Relaxed structures: amorphous Sc29Hf27La27Al17 oxynitride with 40% N

A learned potential made each cell by melting and quenching, and DFT then relaxed it at 0 K.

A cell of the glass, with its volume free (Al7Hf11La11N22O34Sc12), relaxed in r2SCAN+rVV10:
97
Lattice="11.1123 0 0 0 11.1123 0 0 0 11.1123" pbc="T T T"
N 9.152 3.481 0.005
O 5.123 7.979 0.094
O 6.658 11.11 0.157
La 9.091 10.807 0.509
O 0.647 2.877 0.583
O 6.354 5.007 0.59
Hf 8.483 5.226 0.636
La 4.368 10.379 0.648
Sc 3.358 6.994 0.809
O 2.064 0.081 1.044
O 8.026 8.723 1.04
La 7.006 2.405 1.139
N 9.971 6.742 1.098
Hf 2.426 2.003 1.184
Al 10.215 3.057 1.489
O 2.109 5.427 1.485
O 4.485 1.523 1.592
O 2.641 8.764 1.592
Sc 6.226 8.051 1.774
O 9.363 1.55 1.952
N 10.564 9.74 2.278
Hf 0.306 6.108 2.433
N 7.986 4.314 2.522
N 4.527 6.578 2.51
O 5.337 9.557 2.684
N 10.88 4.208 2.79
Sc 6.177 5.329 2.801
Sc 9.172 8.215 2.759
Sc 1.351 10.261 2.768
N 2.694 3.049 2.95
O 7.269 7.071 3.159
O 6.594 1.358 3.274
Hf 4.626 2.143 3.55
Hf 3.105 5.021 3.458
O 1.892 6.789 3.749
N 0.877 0.891 3.89
N 10.086 6.737 3.998
O 8.061 9.59 3.99
La 9.601 0.341 4.092
N 5.011 4.149 4.084
Hf 9.071 4.844 4.11
Sc 6.238 10.649 4.093
Hf 0.864 2.985 4.153
La 3.873 8.244 4.161
O 2.032 9.528 4.555
N 4.345 0.622 4.806
O 9.834 3.051 4.816
N 1.89 4.452 5.137
Sc 7.184 7.642 5.235
La 0.468 7.833 5.458
N 7.639 5.425 5.552
O 5.79 9.301 5.573
Sc 1.62 0.063 5.671
O 5.15 6.719 5.71
Hf 5.795 4.613 5.956
O 11.017 10.161 5.965
Al 9.989 2.462 6.426
O 8.986 1.004 6.467
O 0.627 2.264 6.469
Hf 4.713 0.978 6.758
N 5.971 2.712 6.777
Hf 2.131 3.72 7.027
N 7.91 8.319 7.068
O 3.819 4.96 7.186
O 3.097 10.557 7.211
Al 6.359 9.29 7.303
Al 4.527 6.664 7.396
O 2.829 7.571 7.52
N 3.256 2.113 7.614
Sc 7.622 1.988 7.71
O 9.203 3.354 7.718
N 10.85 7.346 7.732
La 8.654 6.143 7.854
La 9.691 9.981 7.875
N 6.161 11.02 7.974
O 5.081 8.307 8.136
O 5.952 5.728 8.192
Al 3.516 9.154 8.179
Hf 1.334 6.572 8.573
N 1.188 4.524 8.741
Sc 2.442 0.751 9.057
La 4.771 3.548 9.074
N 0.52 0.282 9.348
O 8.59 0.599 9.322
La 10.665 2.498 9.508
Al 6.819 0.45 9.596
O 6.559 2.213 9.649
O 3.135 9.913 9.731
N 7.981 6.558 10.138
Sc 5.912 6.4 10.152
O 9.829 9.076 10.159
O 3.868 5.527 10.315
N 2.992 2.567 10.426
O 1.633 7.157 10.416
Sc 2.12 4.473 10.689
La 0.983 9.372 10.841
Al 9.025 7.772 10.974

A cell of the glass, with its volume free (Al7Hf11La12N23O34Sc12), relaxed in r2SCAN+rVV10:
99
Lattice="11.1794 0 0 0 11.1794 0 0 0 11.1794" pbc="T T T"
O 8.071 3.017 0.034
N 2.321 5.463 0.186
Sc 8.587 9.907 0.229
N 4.121 10.185 0.274
N 5.017 4.42 0.553
O 9.877 0.15 0.705
Hf 2.433 9.085 0.668
N 11.048 3.16 1.05
Hf 9.599 7.097 1.048
N 0.569 7.859 0.992
O 6.823 9.957 1.085
O 1.391 10.854 1.345
Hf 5.265 0.118 1.369
O 8.289 5.597 1.414
O 2.664 3.22 1.575
La 8.897 2.104 1.922
Al 2.77 5.047 1.903
Sc 4.796 3.229 2.196
N 9.092 8.702 2.197
Sc 2.013 1.402 2.414
N 3.098 8.105 2.404
O 3.969 1.203 2.546
Al 1.389 7.401 2.643
Al 0.278 4.006 2.694
La 10.738 10.247 2.889
N 1.245 5.577 2.985
O 6.676 2.754 3.051
Hf 7.328 9.138 3.215
N 4.052 4.914 3.276
Sc 4.624 6.935 3.283
O 5.697 10.435 3.323
O 8.538 0.179 3.429
N 6.647 7.208 3.511
O 9.923 4.055 3.64
La 7.579 5.039 3.602
O 0.613 8.403 3.903
N 1.263 2.961 4.013
O 1.615 0.193 4.128
La 3.544 9.854 4.344
Sc 2.506 4.708 4.682
La 6.689 1.006 4.848
N 4.534 7.705 5.193
O 7.494 9.188 5.244
La 10.706 6.931 5.259
N 4.24 0.602 5.432
Sc 2.33 1.666 5.409
Hf 10.826 3.308 5.458
O 8.438 6.25 5.679
Hf 6.46 7.221 5.816
O 8.97 2.745 5.877
O 1.933 6.295 5.891
N 5.912 5.156 6.21
Al 3.355 7.239 6.446
N 0.424 1.724 6.647
N 2.685 3.584 6.591
O 10.929 4.927 6.625
O 10.423 8.577 6.894
O 2.619 8.825 6.908
O 7.857 0.588 7.018
Al 4.499 0.701 7.189
La 7.886 4.422 7.305
La 0.878 10.331 7.262
O 5.481 2.169 7.356
La 8.299 9.619 7.404
Sc 9.656 1.437 7.463
Hf 4.652 4.157 7.509
O 6.804 7.945 7.736
O 2.812 0.8 7.794
Sc 1.649 5.364 7.793
N 3.618 6.298 8.078
Hf 1.782 2.504 8.241
O 4.966 10.846 8.577
O 10.448 11.118 8.715
O 9.017 2.675 8.757
La 9.847 6.975 8.795
Sc 2.494 8.15 8.851
N 0.936 6.9 9.039
O 0.464 3.829 9.199
N 5.953 4.056 9.175
La 6.944 1.481 9.269
N 3.232 3.733 9.367
O 8.527 5.236 9.422
O 7.647 10.39 9.666
N 1.835 9.949 9.773
Hf 3.444 0.252 9.916
La 5.841 8.811 9.975
N 1.781 1.542 10.212
Hf 4.089 5.792 10.198
Sc 9.747 3.851 10.313
Al 4.746 3.198 10.37
O 5.932 6.669 10.529
O 3.48 7.767 10.529
Sc 0.373 0.095 10.573
O 8.943 8.067 10.617
N 5.046 1.483 10.943
Sc 6.957 4.954 10.904
O 10.559 5.745 10.921
Al 0.956 6.547 10.884
Hf 1.568 3.478 11.014

A cell of the glass, with its volume free (Al8Hf12La11N24O36Sc13), relaxed in r2SCAN+rVV10:
104
Lattice="11.3409 0 0 0 11.3409 0 0 0 11.3409" pbc="T T T"
N 9.842 4.552 0.535
Sc 0.49 4.979 0.522
O 0.188 7.992 0.614
O 8.418 9.08 0.591
N 8.264 0.802 0.683
La 2.379 1.191 0.69
Hf 6.577 1.947 1.178
N 4.537 2.556 1.237
O 1.119 3.174 1.245
Sc 9.665 7.683 1.261
O 7.742 6.436 1.427
La 10.165 2.128 1.541
Hf 6.504 8.117 1.608
N 6.163 10.147 1.697
Hf 0.746 9.705 1.847
Sc 8.34 10.618 1.938
O 4.624 7.425 1.978
La 5.17 4.971 2.109
O 1.467 5.74 2.08
Sc 9.005 4.955 2.302
O 2.522 10.806 2.339
O 0.082 0.295 2.443
N 7.455 3.483 2.443
O 10.141 9.439 2.544
O 6.203 1.177 3.145
N 10.065 6.644 3.079
Al 0.559 6.713 3.231
Sc 1.4 4.11 3.281
N 1.435 8.321 3.342
O 7.536 8.611 3.333
Sc 4.31 2.123 3.424
O 10.52 3.838 3.375
N 3.358 3.908 3.487
O 8.792 0.705 3.686
Hf 3.519 7.6 3.766
Al 2.86 10.779 4.095
Hf 7.481 2.483 4.211
La 6.077 10.365 4.178
Sc 9.172 8.054 4.299
Sc 10.557 11.222 4.279
N 4.042 9.393 4.426
N 4.868 6.158 4.489
N 0.842 5.737 4.815
N 3.449 0.974 4.971
N 5.585 3.035 5.008
Al 4.265 4.471 4.969
Hf 10.227 5.066 5.113
O 1.349 10.546 5.058
Sc 0.897 8.607 5.374
O 10.313 9.419 5.363
N 8.83 3.275 5.667
N 8.832 6.582 5.683
O 11.097 1.123 5.796
O 2.606 7.758 5.945
Al 4.877 1.644 6.081
O 6.195 8.793 6.075
La 6.378 6.491 6.331
O 3.434 4.571 6.484
O 5.733 0.159 6.568
Al 9.571 1.699 6.595
Sc 4.15 8.909 6.618
Hf 1.651 0.554 6.67
N 8.772 0.096 6.958
N 10.611 5.045 7.234
La 1.673 6.001 7.235
Sc 7.189 10.21 7.203
O 1.66 2.469 7.264
Al 8.957 4.042 7.376
Sc 10.164 10.052 7.455
Al 3.166 3.292 7.627
O 11.242 7.915 7.555
N 3.232 10.565 7.573
Hf 9.521 6.812 7.681
N 4.588 2.196 7.834
O 8.511 8.688 7.77
O 4.701 7.351 7.893
O 7.896 5.3 8.087
N 9.513 2.583 8.277
N 0.551 11.088 8.302
Hf 4.698 0.311 8.626
La 0.254 3.23 9.066
O 2.751 4.216 9.056
N 6.716 10.407 9.151
O 2.006 8.119 9.296
Hf 2.257 10.116 9.365
La 8.159 1.191 9.619
O 9.679 10.316 9.695
O 2.943 0.954 9.82
N 9.382 7.199 9.879
Hf 8.208 8.908 9.87
O 0.688 5.641 9.988
Sc 0.167 7.522 9.96
Al 11.132 11.261 10.003
La 4.171 7.311 10.091
La 4.638 3.28 10.237
N 3.971 9.807 10.4
O 5.609 0.963 10.526
O 10.949 1.523 10.639
La 7.854 5.268 10.574
O 7.031 3.101 10.78
O 6.354 8.213 10.831
O 5.272 5.394 11.069
Hf 5.731 10.336 11.051
O 0.958 10.483 11.134

A cell of the glass, with its volume free (Al7Hf11La12N23O34Sc12), relaxed in r2SCAN+rVV10:
99
Lattice="11.1634 0 0 0 11.1634 0 0 0 11.1634" pbc="T T T"
O 5.201 4.009 0.331
Sc 9.358 10.396 0.401
O 10.214 1.102 0.713
O 1.926 3.135 0.676
O 9.998 4.976 0.669
Hf 3.864 9.219 0.817
O 10.869 8.982 0.874
La 6.88 7.875 1.133
Sc 6.078 0.191 1.724
O 7.769 10.24 1.811
La 9.489 2.821 1.941
O 2.395 8.486 2.002
N 6.688 2.112 2.082
La 10.818 6.744 2.057
Al 1.969 3.52 2.363
Hf 5.453 3.802 2.358
O 5.684 5.88 2.52
O 5.124 8.856 2.51
O 1.598 5.279 2.595
O 8.591 7.878 2.699
O 4.362 0.15 2.888
Sc 0.914 9.563 2.881
O 10.305 10.798 3.018
N 3.643 3.249 3.144
La 3.449 6.819 3.247
N 0.696 2.507 3.299
Hf 8.742 9.694 3.588
Al 0.031 0.898 4.037
O 9.842 5.821 3.967
N 0.432 8.073 4.041
Hf 3.06 1.306 4.13
O 9.01 2.171 4.13
N 1.627 11.054 4.142
Sc 7.08 1.955 4.223
Hf 4.967 9.853 4.302
La 7.373 6.064 4.388
N 6.199 3.834 4.469
N 6.984 10.539 4.627
La 0.781 4.417 4.988
Al 10.273 7.312 5
O 3.427 8.662 4.966
Sc 4.268 3.864 5.215
N 9.003 8.562 5.435
O 3.676 5.763 5.544
N 5.976 7.98 5.452
N 4.338 0.402 5.633
O 10.384 0.574 5.602
O 2.583 2.658 5.663
Al 7.337 9.084 5.86
Al 9.307 2.006 6.025
N 10.355 3.492 6.328
O 10.788 6.256 6.329
La 1.878 9.906 6.309
N 7.445 1.897 6.393
N 7.883 5.462 6.6
Hf 4.339 7.636 6.633
Hf 6.231 0.329 6.721
Sc 6.7 3.78 7.019
Al 9.606 5.008 7.032
N 4.649 3.454 7.263
O 1.619 0.768 7.358
Sc 3.549 1.661 7.401
O 2.429 6.955 7.516
La 9.79 10.355 7.503
N 7.316 9.805 7.566
Sc 0.467 2.421 7.668
Sc 3.378 5.026 7.77
O 9.712 1.498 7.888
O 1.485 4.303 7.917
Sc 0.497 6.716 8.052
O 0.247 8.707 8.07
N 3.828 9.242 8.056
La 7.435 7.08 8.204
N 5.081 6.624 8.293
N 5.409 0.548 8.53
N 9.899 5.534 8.824
O 6.926 4.235 9.072
Hf 3.281 7.664 9.397
Al 3.889 10.73 9.379
O 3.162 1.237 9.49
Hf 6.697 10.266 9.577
O 0.268 2.523 9.693
O 3.288 5.412 9.756
N 10.568 10.707 9.831
Sc 9.624 1.547 9.878
O 1.225 7.111 10.012
La 6.098 2.318 10.212
Hf 0.564 9.088 10.164
O 7.864 0.481 10.281
Hf 8.656 4.863 10.271
Sc 5.261 5.622 10.284
La 1.11 4.632 10.353
O 7.975 8.932 10.404
N 2.493 9.731 10.424
O 7.271 6.261 10.654
O 8.48 2.962 10.811
La 1.478 1.045 11.032
N 4.549 7.57 11.084
N 5.198 10.627 11.077

A cell of the glass, with its volume free (Al7Hf12La12N24O36Sc13), relaxed in r2SCAN+rVV10:
104
Lattice="11.3402 0 0 0 11.3402 0 0 0 11.3402" pbc="T T T"
O 4.577 7.288 0.042
Hf 0.618 8.538 0.15
O 8.667 11.038 0.222
La 10.744 0.459 0.348
O 5.916 0.666 0.308
O 8.652 7.803 0.339
O 3.468 2.755 0.358
O 1.258 4.079 0.389
O 5.86 3.524 0.647
Al 2.692 10.59 0.771
O 6.547 9.525 0.945
Sc 7.589 4.289 1.203
O 6.703 6.158 1.296
N 1.868 7.5 1.388
Sc 4.943 2.033 1.55
O 9.58 4.959 1.459
Al 5.293 10.73 1.537
O 3.677 0.465 1.623
O 3.996 9.481 1.577
O 10.588 8.837 1.699
Sc 8.478 9.593 1.678
O 1.216 10.281 1.707
Sc 1.514 5.485 1.845
O 3.584 5.403 1.934
Sc 9.647 6.968 1.985
Hf 3.841 7.513 1.997
N 11.034 1.753 2.345
La 1.999 2.078 2.499
O 7.896 2.758 2.564
Al 6.805 6.721 2.978
O 5.774 0.227 3.106
Hf 1.052 8.454 3.15
La 10.098 3.634 3.333
N 8.24 7.795 3.276
O 4.348 2.555 3.426
N 11.166 6.772 3.446
N 8.564 10.794 3.374
O 5.3 7.502 3.499
N 1.385 4.193 3.669
Hf 7.597 1.169 3.767
O 6.749 5.134 3.816
La 10.773 0.135 4.025
N 2.554 7.159 3.989
La 4.206 4.708 4.189
La 6.392 9.615 4.684
N 2.139 1.036 4.819
Hf 1.159 5.871 4.796
Hf 4.351 1 4.922
N 0.605 9.516 4.907
N 9.182 1.603 5.18
La 9.693 8.212 5.23
N 3.952 10.307 5.395
O 9.439 4.56 5.537
N 6.574 0.791 5.693
Hf 7.241 5.166 5.768
Hf 1.995 10.586 6.043
La 3.738 7.839 6.115
O 2.576 5.211 6.254
O 5.324 5.458 6.286
Al 8.291 0.302 6.441
N 4.237 2.586 6.375
La 1.77 2.695 6.428
Al 9.24 2.967 6.405
O 11.277 6.3 6.389
O 5.8 8.416 6.544
N 8.193 6.711 6.648
N 8.377 9.773 6.561
Al 9.742 5.71 6.956
N 7.617 3.564 7.088
O 10.757 3.01 7.316
Sc 6.045 2.112 7.358
N 1.018 0.501 7.611
Hf 4.057 4.627 7.766
N 2.371 9.073 7.827
O 9.382 0.69 7.886
Hf 7.209 8.306 7.895
O 10.389 8.061 8.072
Al 10.921 1.513 8.242
La 1.158 6.948 8.344
Sc 9.834 9.987 8.264
O 9.661 5.393 8.687
O 2.543 3.582 8.803
N 3.613 6.376 8.78
Hf 7.501 4.723 8.93
O 6.627 0.905 8.977
N 5.583 3.786 9.036
Sc 1.669 10.567 9.17
N 7.326 6.706 9.443
N 8.391 9.278 9.388
O 5.768 9.052 9.484
Sc 3.929 8.265 9.61
Hf 9.345 7.42 9.782
O 11.225 2.073 9.927
O 11.259 9.969 10.003
Sc 7.058 10.664 10.297
Sc 6.483 2.339 10.379
Sc 2.01 2.5 10.396
N 8.133 3.669 10.542
La 10.514 4.298 10.635
N 11.248 6.866 10.588
O 2.489 9.32 10.711
O 1.988 0.496 10.863
La 4.226 4.935 10.988
Sc 6.623 7.691 11.17

A cell of the glass, with its volume free (Al7Hf11La11N22O34Sc12), relaxed in r2SCAN+rVV10:
97
Lattice="11.0367 0 0 0 11.0367 0 0 0 11.0367" pbc="T T T"
N 9.559 4.355 0.073
N 9.219 1.656 0.315
N 1.247 3.529 0.296
N 2.057 9.213 0.532
Sc 9.812 7.672 0.687
Hf 6.302 7.009 0.898
O 10.197 9.584 0.85
O 6.749 4.932 1.026
Sc 0.731 10.95 0.967
N 4.117 3.094 1.065
Sc 5.57 1.513 1.213
Hf 8.2 3.26 1.218
La 2.371 7.02 1.545
O 0.126 6.525 1.607
Al 2.324 2.778 1.724
Sc 10.986 4.548 1.668
La 8.461 10.729 1.761
O 2.222 0.966 1.916
O 7.815 7.972 2.002
Sc 5.021 4.574 2.358
O 4.823 6.673 2.382
O 5.074 10.884 2.472
N 7.055 1.867 2.609
O 10.45 0.668 2.989
N 1.191 3.508 3.002
N 9.323 3.885 3.13
N 1.825 6.636 3.897
O 3.625 4.259 3.953
Sc 7.961 8.123 3.989
O 0.521 9.57 3.99
Hf 6.189 0.396 4.07
Hf 10.934 2.373 4.111
N 6.102 4.383 4.085
N 8.156 10.215 4.142
La 2.679 10.983 4.103
Hf 7.636 3.183 4.243
Al 10.089 10.623 4.497
O 4.473 1.547 4.592
Sc 1.766 4.656 4.677
Al 9.639 5.038 4.723
La 4.177 6.621 4.773
N 9.519 6.892 4.764
Hf 0.392 7.742 4.796
Al 4.775 3.29 4.907
O 6.339 7.69 5.035
O 1.428 1.525 5.118
O 9.872 1.147 5.527
O 7.028 1.727 5.489
N 10.998 4.082 5.641
O 3.474 8.718 5.58
O 5.737 10.512 5.871
N 8.343 4.181 5.968
O 10.188 9.744 6.182
O 2.717 5.085 6.489
N 5.045 3.37 6.712
La 7.253 6.199 6.725
O 0.987 7.562 6.732
Sc 5.473 8.711 6.683
O 2.456 10.861 6.736
La 8.054 10.897 6.685
Al 9.801 3.963 7.108
La 0.494 0.888 7.347
La 4.467 1.017 7.29
Sc 7.007 3.123 7.339
N 4.889 6.562 7.312
Hf 2.489 8.945 7.346
Al 4.209 4.795 7.438
N 7.289 8.588 7.702
La 9.971 8.273 7.984
N 9.795 5.59 8.09
O 6.707 1.321 8.167
La 1.24 5.493 8.25
O 9.437 2.601 8.315
O 4.27 9.338 8.288
O 1.076 3.028 8.553
O 0.947 9.652 8.601
N 6.872 4.641 8.82
O 8.757 10.493 9.035
O 3.656 4.312 9.075
O 2.477 7.53 9.133
Sc 4.474 7.189 9.266
O 3.811 1.171 9.535
Hf 8.553 5.417 9.693
Hf 7.239 9.059 9.704
Hf 7.814 1.113 9.881
Sc 2.612 2.728 9.952
O 10.996 7.507 10.028
Al 1.304 8.622 10.018
Hf 10.684 2.689 10.21
O 0.805 0.995 10.309
Sc 5.421 4.191 10.345
N 8.13 7.326 10.411
N 5.514 8.392 10.637
O 6.699 2.609 10.901
O 4.695 5.978 10.887
La 4.123 10.286 10.878
N 6.692 10.892 10.936
